Relaxed crystal structures

Hf4Ta2O13 (P-1), relaxed in PBE:
{"group": "P-1", "cell": {"a": 8.484, "b": 5.153, "c": 5.37, "alpha": 86.88, "beta": 102.77, "gamma": 106.73}, "sites": [["Ta", "2i", -0.0093, 0.2892, 0.7656], ["Hf", "2i", 0.3481, 0.9817, 0.6973], ["Hf", "2i", 0.3634, 0.397, 0.1973], ["O", "1a", 0, 0, 0], ["O", "2i", 0.231, 0.2536, 0.7864], ["O", "2i", 0.2376, 0.0254, 0.3224], ["O", "2i", 0.1459, 0.5221, 0.1042], ["O", "2i", 0.1096, 0.6895, 0.6123], ["O", "2i", 0.4729, 0.7471, 0.971], ["O", "2i", 0.4649, 0.724, 0.469]]}

Lu4Ta2O11 (Cm), relaxed in PBE:
{"group": "Cm", "cell": {"a": 6.533, "b": 10.648, "c": 6.398, "beta": 108.73}, "sites": [["Ta", "2a", 0.258, 0, 0.258], ["Ta", "2a", 0.729, 0, 0.7142], ["Lu", "4b", 0.2046, 0.1662, 0.7297], ["Lu", "4b", 0.7084, 0.1844, 0.2283], ["O", "2a", 0.0363, 0, 0.863], ["O", "2a", 0.6106, 0, 0.3813], ["O", "2a", 0.3457, 0, 0.5875], ["O", "4b", 0.3499, 0.1464, 0.0992], ["O", "4b", 0.8543, 0.1884, 0.5902], ["O", "4b", 0.0578, 0.1324, 0.2856], ["O", "4b", 0.6538, 0.1341, 0.8749]]}

Lu4Ta2O11 (P-1), relaxed in PBE:
{"group": "P-1", "cell": {"a": 6.256, "b": 6.391, "c": 6.495, "alpha": 62.78, "beta": 82.99, "gamma": 68.7}, "sites": [["Lu", "2i", 0.2607, 0.5441, 0.8423], ["Lu", "2i", 0.2718, 0.2735, 0.4535], ["Ta", "2i", 0.2445, 0.8824, 0.2323], ["O", "1a", 0, 0, 0], ["O", "2i", 0.1049, 0.659, 0.4757], ["O", "2i", 0.1375, 0.2494, 0.1519], ["O", "2i", 0.3345, 0.8739, 0.5492], ["O", "2i", 0.351, 0.5814, 0.1433], ["O", "2i", 0.4227, 0.1998, 0.7828]]}

Lu4Ta2O11 (C2), relaxed in PBE:
{"group": "C2", "cell": {"a": 11.298, "b": 5.252, "c": 7.41, "beta": 108.8}, "sites": [["Lu", "4c", 0.1664, 0, 0.0913], ["Lu", "4c", 0.1805, 0.0299, 0.5874], ["Ta", "4c", 0.0023, 0.4851, 0.7675], ["O", "2a", 0, 0.272, 0], ["O", "2a", 0, 0.7238, 0], ["O", "2b", 0, 0.3409, 0.5], ["O", "4c", 0.1287, 0.7324, 0.7655], ["O", "4c", 0.1367, 0.74, 0.3502], ["O", "4c", 0.1577, 0.2574, 0.3223], ["O", "4c", 0.1696, 0.2465, 0.8462]]}

Lu4Ta2O11 (C2/m), relaxed in PBE:
{"group": "C2/m", "cell": {"a": 6.471, "b": 10.703, "c": 6.43, "beta": 110.54}, "sites": [["Lu", "8j", 0.2379, 0.3212, 0.2523], ["Ta", "4i", 0.2674, 0, 0.2656], ["O", "2a", 0, 0, 0], ["O", "4i", 0.3788, 0, 0.6112], ["O", "8j", 0.1097, 0.1535, 0.3575], ["O", "8j", 0.1425, 0.355, 0.8867]]}
